Relaxed structures: P63/mmc K3P(0001) on Pnma GdScO3(110)

2 cells of K3P(0001) on 1 of GdScO3(110), with [11-20] along [001]; the film is strained by +0.0% and −3.4% in the plane and +0.9% along its normal. The learned potential PET-MAD placed the film on the substrate, for up to three pairs of terminations. DFT then relaxed up to 6 Å on each side of the interface, with the rest of the substrate held and the rest of the film rigid, and the same atoms of each slab alone.

The interface (16 Gd, 30 K, 48 O, 10 P and 16 Sc atoms), relaxed in r2SCAN+rVV10:
120
Lattice="5.4513 0 0 0 9.773 0 0 0 57.6" pbc="T T F"
Gd 5.375 0.521 7.144
O 0.87 8.329 7.231
O 3.296 0.3 7.316
O 4.714 2.641 7.641
Sc 2.9 2.1 8.312
Sc 0.083 6.921 8.34
O 1.106 0.939 8.888
Gd 2.503 8.824 9.009
O 2.061 3.769 9.084
O 4.594 5.444 9.4
O 1.663 6.761 9.468
O 4.682 8.322 9.533
Gd 0.001 3.383 9.605
O 3.759 1.384 9.965
Sc 2.783 5.214 10.374
Sc 5.447 0.323 10.601
O 1.646 9.017 11.101
O 0.696 2.107 11.42
Gd 0.11 6.95 11.4
O 3.778 3.768 11.595
O 1.114 4.98 11.712
O 3.432 6.636 11.902
Gd 2.821 1.779 11.978
O 4.394 9.528 12.247
Sc 0 3.542 12.787
Sc 2.726 8.429 12.787
O 1.041 7.361 13.388
O 2.046 0.432 13.706
Gd 2.626 5.353 13.659
O 4.41 2.096 13.908
O 1.685 3.303 13.989
Gd 5.352 0.046 14.239
O 4.771 4.967 14.191
O 3.767 7.811 14.51
Sc 2.726 1.857 15.11
Sc 0 6.743 15.11
O 1.685 5.675 15.711
Gd 0.1 3.667 15.982
O 0.68 8.519 16.029
O 3.767 0.41 16.231
O 1.041 1.617 16.312
O 3.406 3.281 16.514
Gd 2.825 8.133 16.561
O 4.41 6.126 16.833
Sc 0 0.171 17.433
Sc 2.726 5.057 17.433
O 1.041 3.989 18.034
Gd 2.626 1.981 18.305
O 2.046 6.834 18.352
O 4.41 8.498 18.554
O 1.685 9.704 18.635
O 4.771 1.595 18.837
Gd 5.352 6.447 18.884
O 3.767 4.44 19.155
Sc 0 3.372 19.756
Sc 2.726 8.258 19.756
O 1.644 2.288 20.345
Gd 0.087 0.258 20.582
O 0.662 5.136 20.709
O 3.846 6.834 20.86
O 1.062 8.017 20.983
O 3.376 9.709 21.128
Gd 2.824 4.841 21.156
O 4.352 2.74 21.383
Sc 2.734 1.695 22.011
Sc 0.02 6.599 22.234
O 0.972 0.73 22.636
O 2.069 3.487 22.989
Gd 2.641 8.49 22.994
O 4.469 4.991 23.215
O 1.857 6.373 23.18
Gd 5.384 2.918 23.347
O 4.742 8.075 23.487
O 3.765 1.135 23.739
Sc 2.773 4.917 24.226
Sc 0.062 0 24.315
O 1.837 9.18 24.99
O 0.4 1.827 25.278
Gd 2.557 1.608 25.745
O 2.856 3.852 25.819
K 5.385 3.819 26.876
K 2.631 7.569 26.898
K 0.112 9.512 28.137
P 2.857 1.29 28.5
K 2.752 4.563 28.511
P 0.035 6.36 28.732
K 0.086 2.792 30.207
K 2.83 7.866 30.264
K 2.823 1.236 31.895
K 0.097 6.122 31.895
P 0.098 2.842 33.59
K 2.824 4.489 33.59
P 2.824 7.728 33.59
K 0.098 9.376 33.59
K 2.823 1.235 35.286
K 0.097 6.122 35.286
K 0.096 2.868 36.921
K 2.821 7.754 36.921
P 2.82 1.262 38.618
K 2.82 4.501 38.617
P 0.094 6.148 38.618
K 0.094 9.387 38.617
K 0.095 2.868 40.313
K 2.821 7.755 40.313
K 2.823 1.236 41.95
K 0.097 6.122 41.95
P 0.098 2.842 43.646
K 2.824 4.489 43.646
P 2.824 7.728 43.646
K 0.098 9.376 43.646
K 2.823 1.235 45.342
K 0.097 6.122 45.342
K 0.095 2.878 47.014
K 2.82 7.765 47.014
P 2.816 1.307 48.734
K 2.821 4.525 48.739
P 0.091 6.194 48.734
K 0.095 9.412 48.739
K 0.096 2.817 50.514
K 2.822 7.703 50.514

The strained slab of P63/mmc K3P(0001) alone (30 K and 10 P atoms), relaxed in r2SCAN+rVV10:
40
Lattice="5.4513 0 0 0 9.773 0 0 0 38.4" pbc="T T F"
K 2.804 7.038 7.322
K 0.072 3.17 7.532
K 0.083 9.443 8.585
P 0.078 6.176 9.117
P 2.808 1.375 9.244
K 2.804 4.544 9.785
K 2.811 8.028 10.734
K 0.083 2.592 10.869
K 2.808 1.246 12.505
K 0.082 6.133 12.505
P 0.083 2.853 14.201
K 2.809 4.5 14.201
P 2.809 7.739 14.201
K 0.083 9.386 14.201
K 2.808 1.246 15.897
K 0.082 6.132 15.897
K 0.081 2.878 17.532
K 2.806 7.765 17.532
P 2.805 1.273 19.229
K 2.805 4.511 19.228
P 0.079 6.159 19.229
K 0.08 9.398 19.228
K 0.08 2.879 20.924
K 2.806 7.766 20.924
K 2.808 1.246 22.561
K 0.082 6.133 22.561
P 0.083 2.853 24.256
K 2.809 4.5 24.257
P 2.809 7.739 24.256
K 0.083 9.386 24.257
K 2.808 1.246 25.953
K 0.082 6.132 25.953
K 0.08 2.889 27.625
K 2.805 7.775 27.625
P 2.801 1.318 29.345
K 2.806 4.536 29.35
P 0.076 6.205 29.345
K 0.08 9.422 29.35
K 0.081 2.827 31.125
K 2.807 7.714 31.125

The interface (16 Gd, 30 K, 48 O, 10 P and 16 Sc atoms), relaxed in r2SCAN+rVV10:
120
Lattice="5.4513 0 0 0 9.773 0 0 0 57.6" pbc="T T F"
O 0.707 5.683 6.993
O 3.465 7.31 7.526
Gd 2.661 5.279 7.559
O 3.905 3.259 7.707
Sc 5.277 6.836 8.244
Sc 2.583 2.095 8.534
O 1.358 0.517 8.742
O 1.79 3.822 9.205
Gd 2.694 8.535 9.22
O 4.29 5.502 9.47
Gd 5.114 3.49 9.621
O 1.557 6.651 9.574
O 4.806 8.36 9.738
O 3.841 1.464 9.944
Sc 0.119 0.343 10.489
Sc 2.611 5.218 10.664
O 1.7 9.027 11.226
O 0.758 2.154 11.377
Gd 0.074 7.066 11.472
O 3.744 3.739 11.664
O 1.027 5.046 11.907
Gd 2.862 1.687 12.048
O 3.398 6.632 12.005
O 4.422 9.542 12.293
Sc 0 3.542 12.886
Sc 2.726 8.429 12.886
O 1.041 7.361 13.487
O 2.046 0.432 13.806
Gd 2.626 5.353 13.758
O 4.41 2.096 14.008
O 1.685 3.303 14.088
Gd 5.352 0.046 14.338
O 4.771 4.967 14.29
O 3.767 7.811 14.609
Sc 2.726 1.857 15.209
Sc 0 6.743 15.209
O 1.685 5.675 15.81
Gd 0.1 3.667 16.081
O 0.68 8.519 16.128
O 3.767 0.41 16.33
O 1.041 1.617 16.411
O 3.406 3.281 16.613
Gd 2.825 8.133 16.66
O 4.41 6.126 16.932
Sc 0 0.171 17.532
Sc 2.726 5.057 17.532
O 1.041 3.989 18.133
Gd 2.626 1.981 18.404
O 2.046 6.834 18.451
O 4.41 8.498 18.653
O 1.685 9.704 18.734
O 4.771 1.595 18.936
Gd 5.352 6.447 18.983
O 3.767 4.44 19.255
Sc 0 3.372 19.855
Sc 2.726 8.258 19.855
O 1.697 2.291 20.492
Gd 0.129 0.328 20.698
O 0.6 5.123 20.807
O 3.728 6.796 20.905
O 1.007 8.014 21.062
Gd 2.771 4.726 21.269
O 3.457 9.64 21.357
O 4.422 2.692 21.493
Sc 5.304 6.567 22.189
Sc 2.846 1.66 22.277
O 1.135 0.537 22.802
O 2.117 3.39 23.072
O 4.216 5.096 23.123
Gd 2.428 8.266 23.073
O 1.59 6.24 23.239
Gd 5.416 3.27 23.469
O 4.556 7.98 23.623
O 4.136 1.485 24.043
Sc 5.36 9.68 24.225
Sc 2.553 4.978 24.457
O 1.293 8.581 25.068
O 0.747 4.48 25.296
Gd 0.039 6.565 25.714
O 3.364 6.138 25.777
K 0.145 2.731 27.106
K 2.791 8.637 27.102
K 2.858 5.066 28.123
P 0.172 6.835 28.57
P 2.881 1.82 28.883
K 0.152 0.18 29.259
K 0.156 3.646 30.348
K 2.899 8.11 30.341
K 2.89 1.806 32.041
K 0.164 6.693 32.041
K 0.165 0.173 33.737
P 0.165 3.413 33.737
K 2.891 5.06 33.737
P 2.891 8.299 33.737
K 2.89 1.806 35.433
K 0.164 6.692 35.433
K 0.163 3.438 37.068
K 2.888 8.325 37.068
K 0.162 0.185 38.764
P 2.887 1.833 38.765
K 2.887 5.071 38.764
P 0.161 6.719 38.765
K 0.162 3.439 40.46
K 2.888 8.325 40.46
K 2.89 1.806 42.097
K 0.164 6.693 42.097
K 0.165 0.173 43.793
P 0.165 3.413 43.793
K 2.891 5.06 43.793
P 2.891 8.299 43.793
K 2.89 1.806 45.489
K 0.164 6.692 45.489
K 0.162 3.449 47.161
K 2.888 8.335 47.161
K 0.162 0.209 48.886
P 2.883 1.878 48.881
K 2.888 5.096 48.886
P 0.158 6.764 48.881
K 0.163 3.387 50.661
K 2.889 8.274 50.661
